Relaxed structures: P63/mmc BN(0001) on Pnma GdAlO3(110)

8 cells of BN(0001) on 1 of GdAlO3(110), with [11-20] along [001]; the film is strained by +4.9% and +4.2% in the plane and +0.3% along its normal. The learned potential PET-MAD placed the film on the substrate, for up to three pairs of terminations. DFT then relaxed up to 6 Å on each side of the interface, with the rest of the substrate held and the rest of the film rigid, and the same atoms of each slab alone.

The interface (18 Al, 48 B, 18 Gd, 48 N and 54 O atoms), relaxed in r2SCAN+rVV10:
186
Lattice="5.2143 0 0 0 9.0917 0 0 0 53.76" pbc="T T F"
O 2.391 8.604 7.295
Gd 2.767 1.612 7.518
O 4.97 1.577 7.695
O 3.52 3.736 7.909
Al 5.059 3.148 8.691
Al 2.582 7.735 8.745
O 1.564 2.241 9.302
Gd 0.101 0.332 9.523
O 0.46 4.661 9.498
O 3.606 6.56 9.569
O 1.079 7.408 9.644
O 3.093 0.092 9.76
Gd 2.656 4.477 9.775
O 4.163 2.474 10.133
Al 5.199 6.157 10.552
Al 2.625 1.638 10.793
O 1.114 0.729 11.463
O 2.176 3.189 11.73
O 4.111 5.033 11.719
Gd 2.553 7.779 11.659
O 1.485 5.794 11.779
O 4.778 7.616 11.846
Gd 5.177 3.042 12.032
O 3.688 0.993 12.187
Al 2.608 4.659 12.822
Al 5.198 0.088 12.855
O 1.489 8.292 13.595
Gd 0.05 6.279 13.749
O 0.397 1.655 13.857
O 3.725 3.526 13.904
O 1.118 4.235 13.944
O 3.004 6.106 13.991
Gd 2.657 1.483 14.099
O 4.096 8.561 14.252
Al 0 3.115 14.998
Al 2.607 7.661 14.998
O 1.118 6.76 15.744
Gd 2.558 4.747 15.897
O 2.21 0.123 16.006
O 4.096 1.994 16.053
O 1.489 2.703 16.092
O 4.817 4.574 16.139
Gd 5.165 9.042 16.248
O 3.725 7.029 16.401
Al 2.607 1.583 17.147
Al 0 6.128 17.147
O 1.489 5.228 17.893
Gd 0.05 3.215 18.046
O 3.725 0.462 18.202
O 1.118 1.171 18.241
O 0.397 7.683 18.155
O 3.004 3.042 18.288
Gd 2.657 7.51 18.397
O 4.096 5.497 18.55
Al 0 0.051 19.296
Al 2.607 4.596 19.296
O 1.118 3.696 20.042
Gd 2.558 1.682 20.195
O 2.21 6.151 20.304
O 4.817 1.51 20.437
O 4.096 8.022 20.351
O 1.489 8.73 20.39
Gd 5.165 5.978 20.546
O 3.725 3.964 20.699
Al 0.004 3.069 21.449
Al 2.611 7.609 21.472
O 1.498 2.188 22.144
Gd 0.032 0.112 22.307
O 0.384 4.621 22.489
O 3.757 6.507 22.512
Gd 2.639 4.504 22.636
O 1.138 7.184 22.585
O 2.998 9.09 22.561
O 4.084 2.425 22.836
Al 2.589 1.542 23.528
Al 0.002 6.118 23.75
O 1.08 0.711 24.212
O 2.163 3.085 24.553
Gd 2.553 7.781 24.552
O 4.081 4.933 24.653
Gd 5.125 2.895 24.788
O 1.537 5.675 24.771
O 4.795 7.649 24.77
O 3.673 0.921 25.03
Al 0.154 0.065 25.634
Al 2.616 4.538 25.56
O 1.653 8.517 26.434
O 0.259 1.64 26.63
Gd 2.494 1.53 26.908
O 2.874 3.705 27.014
N 2.95 0.432 29.528
B 2.96 3.473 29.531
N 0.348 0.423 29.649
B 1.633 1.188 29.648
B 4.272 1.193 29.608
N 1.648 2.691 29.571
N 4.258 2.694 29.576
B 0.34 3.461 29.555
N 0.345 4.966 29.56
N 2.949 4.976 29.607
B 1.65 5.726 29.577
B 4.251 5.717 29.567
N 1.65 7.242 29.588
N 4.258 7.237 29.554
B 0.347 7.995 29.585
B 2.952 7.981 29.55
B 0.382 0.397 32.875
B 2.993 0.396 32.879
N 1.688 1.153 32.871
N 4.293 1.158 32.874
B 1.692 2.67 32.874
B 4.301 2.674 32.874
N 0.391 3.43 32.872
N 2.995 3.426 32.873
B 0.389 4.945 32.87
B 2.999 4.942 32.869
N 1.695 5.699 32.871
N 4.3 5.704 32.87
B 1.689 7.213 32.872
B 4.297 7.218 32.872
N 0.387 7.975 32.874
N 2.992 7.974 32.872
N 0.399 0.388 36.108
N 3.007 0.388 36.108
B 1.703 1.147 36.108
B 4.31 1.147 36.108
N 1.703 2.661 36.108
N 4.31 2.661 36.108
B 0.399 3.42 36.108
B 3.006 3.42 36.108
N 0.399 4.934 36.108
N 3.007 4.934 36.108
B 1.703 5.692 36.108
B 4.31 5.692 36.108
N 1.703 7.207 36.108
N 4.31 7.207 36.108
B 0.399 7.965 36.108
B 3.006 7.965 36.108
B 0.395 0.385 39.356
B 3.002 0.385 39.356
N 1.699 1.144 39.356
N 4.306 1.144 39.356
B 1.699 2.658 39.356
B 4.306 2.658 39.356
N 0.395 3.417 39.356
N 3.002 3.417 39.356
B 0.395 4.931 39.356
B 3.002 4.931 39.356
N 1.699 5.69 39.356
N 4.306 5.69 39.356
B 1.699 7.204 39.356
B 4.306 7.204 39.356
N 0.395 7.963 39.356
N 3.002 7.963 39.356
N 0.402 0.375 42.8
N 3.009 0.375 42.8
B 1.705 1.133 42.8
B 4.313 1.133 42.8
N 1.705 2.648 42.8
N 4.312 2.648 42.8
B 0.402 3.406 42.8
B 3.009 3.406 42.8
N 0.402 4.921 42.8
N 3.009 4.921 42.8
B 1.705 5.679 42.8
B 4.313 5.679 42.8
N 1.705 7.194 42.8
N 4.312 7.194 42.8
B 0.402 7.952 42.8
B 3.009 7.952 42.8
B 0.407 0.39 46.2
B 3.015 0.39 46.2
N 1.71 1.148 46.202
N 4.317 1.148 46.202
B 1.711 2.663 46.2
B 4.318 2.663 46.2
N 0.407 3.421 46.202
N 3.014 3.421 46.202
B 0.407 4.936 46.2
B 3.015 4.936 46.2
N 1.71 5.694 46.202
N 4.317 5.694 46.202
B 1.711 7.208 46.2
B 4.318 7.208 46.2
N 0.407 7.967 46.202
N 3.014 7.967 46.202

The strained slab of P63/mmc BN(0001) alone (48 B and 48 N atoms), relaxed in r2SCAN+rVV10:
96
Lattice="5.2143 0 0 0 9.0917 0 0 0 30.24" pbc="T T F"
N 0.436 0.401 6.7
N 3.043 0.401 6.7
B 1.74 1.159 6.702
B 4.347 1.159 6.703
N 1.739 2.674 6.7
N 4.346 2.674 6.7
B 0.436 3.433 6.702
B 3.043 3.433 6.702
N 0.436 4.947 6.7
N 3.043 4.947 6.7
B 1.74 5.705 6.702
B 4.347 5.705 6.702
N 1.74 7.22 6.7
N 4.347 7.22 6.7
B 0.436 7.979 6.702
B 3.043 7.978 6.702
B 0.423 0.407 10.084
B 3.03 0.407 10.084
N 1.727 1.165 10.084
N 4.334 1.165 10.084
B 1.728 2.68 10.084
B 4.335 2.68 10.084
N 0.424 3.438 10.084
N 3.032 3.438 10.084
B 0.423 4.953 10.084
B 3.031 4.953 10.084
N 1.727 5.711 10.084
N 4.334 5.711 10.084
B 1.726 7.226 10.084
B 4.333 7.226 10.084
N 0.422 7.984 10.084
N 3.029 7.984 10.084
N 0.423 0.401 13.501
N 3.03 0.401 13.501
B 1.726 1.16 13.501
B 4.333 1.16 13.501
N 1.726 2.674 13.501
N 4.333 2.674 13.501
B 0.423 3.433 13.501
B 3.03 3.433 13.501
N 0.423 4.947 13.501
N 3.03 4.947 13.501
B 1.726 5.706 13.501
B 4.333 5.706 13.501
N 1.726 7.22 13.501
N 4.333 7.22 13.501
B 0.423 7.979 13.501
B 3.03 7.979 13.501
B 0.418 0.399 16.748
B 3.026 0.399 16.748
N 1.722 1.157 16.749
N 4.329 1.157 16.749
B 1.722 2.672 16.748
B 4.329 2.672 16.748
N 0.418 3.43 16.749
N 3.026 3.43 16.749
B 0.418 4.945 16.748
B 3.026 4.945 16.748
N 1.722 5.703 16.749
N 4.329 5.703 16.749
B 1.722 7.218 16.748
B 4.329 7.218 16.748
N 0.418 7.976 16.749
N 3.026 7.976 16.749
N 0.425 0.388 20.192
N 3.032 0.388 20.192
B 1.729 1.147 20.192
B 4.336 1.147 20.192
N 1.728 2.661 20.192
N 4.336 2.661 20.192
B 0.425 3.419 20.192
B 3.032 3.419 20.192
N 0.425 4.934 20.192
N 3.032 4.934 20.192
B 1.729 5.692 20.192
B 4.336 5.692 20.192
N 1.728 7.207 20.192
N 4.336 7.207 20.192
B 0.425 7.965 20.192
B 3.032 7.965 20.192
B 0.431 0.403 23.593
B 3.038 0.403 23.593
N 1.734 1.162 23.594
N 4.341 1.162 23.594
B 1.734 2.676 23.593
B 4.341 2.676 23.593
N 0.43 3.435 23.594
N 3.037 3.435 23.594
B 0.431 4.949 23.593
B 3.038 4.949 23.593
N 1.734 5.708 23.594
N 4.341 5.708 23.594
B 1.734 7.222 23.593
B 4.341 7.222 23.593
N 0.43 7.981 23.594
N 3.037 7.981 23.594

The interface (18 Al, 48 B, 18 Gd, 48 N and 54 O atoms), relaxed in r2SCAN+rVV10:
186
Lattice="5.2143 0 0 0 9.0917 0 0 0 51.84" pbc="T T F"
O 2.155 6.427 6.534
O 4.229 4.187 6.771
Gd 0.057 6.229 6.752
O 4.351 8.203 6.761
Al 2.818 7.651 7.627
Al 0.044 3.306 7.843
O 1.366 2.19 8.102
Gd 5.204 0.268 8.439
Gd 2.799 4.566 8.641
O 0.622 4.808 8.616
O 2.982 0.072 8.742
O 3.769 6.531 8.718
O 1.116 7.435 8.704
O 4.079 2.549 8.958
Al 2.533 1.658 9.638
Al 0.063 6.21 9.776
O 1.054 0.776 10.44
O 2.144 3.249 10.596
Gd 2.538 7.871 10.625
O 4.166 5 10.764
O 1.521 5.873 10.871
O 4.769 7.635 10.906
Gd 5.143 2.981 11.036
O 3.665 1.038 11.134
Al 2.607 4.671 11.811
Al 5.194 0.097 11.86
O 1.489 8.292 12.602
Gd 0.05 6.279 12.756
O 0.397 1.655 12.864
O 3.725 3.526 12.911
O 1.118 4.235 12.951
O 3.004 6.106 12.998
Gd 2.657 1.483 13.106
O 4.096 8.561 13.26
Al 0 3.115 14.005
Al 2.607 7.661 14.005
O 1.118 6.76 14.751
Gd 2.558 4.747 14.905
O 2.21 0.123 15.013
O 4.096 1.994 15.06
O 1.489 2.703 15.1
O 4.817 4.574 15.146
Gd 5.165 9.042 15.255
O 3.725 7.029 15.408
Al 2.607 1.583 16.154
Al 0 6.128 16.154
O 1.489 5.228 16.9
Gd 0.05 3.215 17.053
O 3.725 0.462 17.209
O 1.118 1.171 17.248
O 0.397 7.683 17.162
O 3.004 3.042 17.295
Gd 2.657 7.51 17.404
O 4.096 5.497 17.557
Al 0 0.051 18.303
Al 2.607 4.596 18.303
O 1.118 3.696 19.049
Gd 2.558 1.682 19.202
O 2.21 6.151 19.311
O 4.817 1.51 19.444
O 4.096 8.022 19.358
O 1.489 8.73 19.397
Gd 5.165 5.978 19.553
O 3.725 3.964 19.706
Al 0.002 3.057 20.453
Al 2.603 7.596 20.502
O 1.501 2.147 21.218
Gd 0.06 0.162 21.306
O 0.383 4.59 21.457
O 3.702 6.429 21.464
O 1.067 7.215 21.538
Gd 2.65 4.41 21.678
O 3.026 9.029 21.704
O 4.109 2.384 21.846
Al 5.143 6.062 22.559
Al 2.673 1.517 22.686
O 1.161 0.648 23.385
O 2.27 3.105 23.601
O 4.065 4.878 23.641
O 1.413 5.703 23.591
O 4.659 7.5 23.691
Gd 2.439 7.677 23.719
Gd 0.015 2.937 23.829
O 3.86 0.986 24.206
Al 5.199 8.998 24.489
Al 2.399 4.637 24.681
O 0.893 4.077 25.571
O 1 8.144 25.585
O 2.988 5.969 25.712
Gd 5.176 6.079 25.662
N 1.653 0.539 28.432
N 4.261 0.536 28.422
B 0.353 1.294 28.43
B 2.954 1.293 28.417
N 0.35 2.805 28.442
N 2.955 2.809 28.403
B 1.65 3.566 28.419
B 4.264 3.554 28.426
N 4.271 5.081 28.431
B 2.953 5.849 28.414
N 0.347 7.346 28.443
N 2.958 7.363 28.444
B 1.66 8.123 28.407
B 4.253 8.118 28.445
N 1.655 5.085 28.48
B 0.36 5.834 28.53
B 1.659 0.545 31.702
B 4.267 0.549 31.703
N 0.357 1.306 31.703
N 2.962 1.305 31.702
B 0.355 2.82 31.702
B 2.964 2.819 31.704
N 1.66 3.576 31.706
N 4.267 3.581 31.704
B 1.66 5.091 31.706
B 4.266 5.095 31.708
N 0.357 5.851 31.706
N 2.962 5.85 31.709
B 0.357 7.366 31.708
B 2.967 7.365 31.707
N 1.663 8.121 31.706
N 4.269 8.126 31.706
N 1.651 0.535 34.961
N 4.258 0.535 34.961
B 0.347 1.294 34.962
B 2.954 1.294 34.962
N 0.347 2.808 34.961
N 2.954 2.808 34.961
B 1.651 3.567 34.962
B 4.258 3.567 34.962
N 1.651 5.081 34.961
N 4.258 5.081 34.961
B 0.347 5.84 34.962
B 2.954 5.84 34.962
N 0.347 7.354 34.961
N 2.954 7.354 34.961
B 1.651 8.113 34.962
B 4.258 8.113 34.962
B 1.647 0.533 38.209
B 4.254 0.533 38.209
N 0.343 1.292 38.21
N 2.95 1.292 38.21
B 0.343 2.806 38.209
B 2.95 2.806 38.209
N 1.647 3.564 38.21
N 4.254 3.564 38.21
B 1.647 5.079 38.209
B 4.254 5.079 38.209
N 0.343 5.837 38.21
N 2.95 5.837 38.21
B 0.343 7.352 38.209
B 2.95 7.352 38.209
N 1.647 8.11 38.21
N 4.254 8.11 38.21
N 1.653 0.522 41.653
N 4.26 0.522 41.653
B 0.35 1.281 41.653
B 2.957 1.281 41.653
N 0.349 2.795 41.653
N 2.957 2.795 41.653
B 1.653 3.553 41.653
B 4.261 3.553 41.653
N 1.653 5.068 41.653
N 4.26 5.068 41.653
B 0.35 5.826 41.653
B 2.957 5.826 41.653
N 0.349 7.341 41.653
N 2.957 7.341 41.653
B 1.653 8.099 41.653
B 4.261 8.099 41.653
B 1.659 0.537 45.054
B 4.266 0.537 45.054
N 0.355 1.296 45.055
N 2.962 1.296 45.055
B 0.355 2.81 45.054
B 2.962 2.81 45.054
N 1.658 3.569 45.055
N 4.265 3.569 45.055
B 1.659 5.083 45.054
B 4.266 5.083 45.054
N 0.355 5.842 45.055
N 2.962 5.842 45.055
B 0.355 7.356 45.054
B 2.962 7.356 45.054
N 1.658 8.114 45.055
N 4.265 8.114 45.055
